Relaxed structures from a DFT study of gaseous SiF(OSiH3); name: fluoro(siloxo)silicon

They can include metastable forms and fragments. An ion may have rearranged or come apart. Learned potentials proposed many of the starting structures.

The neutral form of SiF(OSiH3) (1 F, 3 H, 1 O and 2 Si atoms, singlet), relaxed in ωB97X-D3(BJ):
7
pbc="F F F"
Si -0.449 1.039 -1.915
F -0.497 -0.543 -2.283
Si 0.196 -0.134 0.866
O -0.095 0.988 -0.323
H 0.553 0.604 2.098
H 1.316 -1.014 0.462
H -1.024 -0.941 1.096

The cation of SiF(OSiH3) (1 F, 3 H, 1 O and 2 Si atoms, charge +1, doublet), relaxed in ωB97X-D3(BJ):
7
pbc="F F F"
Si -0.123 0.836 -1.911
F -1.023 0.314 -3.062
Si 0.257 -0.264 1.13
O -0.086 0.147 -0.536
H 0.464 1.036 1.785
H 1.466 -1.093 1.038
H -0.954 -0.977 1.555

The anion of SiF(OSiH3) (1 F, 3 H, 1 O and 2 Si atoms, charge -1, doublet), relaxed in ωB97X-D3(BJ):
7
pbc="F F F"
Si -0.446 0.966 -2.008
F -0.494 -0.736 -2.014
Si 0.18 -0.052 0.772
O -0.047 1.115 -0.32
H 0.51 0.581 2.09
H 1.316 -0.969 0.463
H -1.02 -0.905 1.016
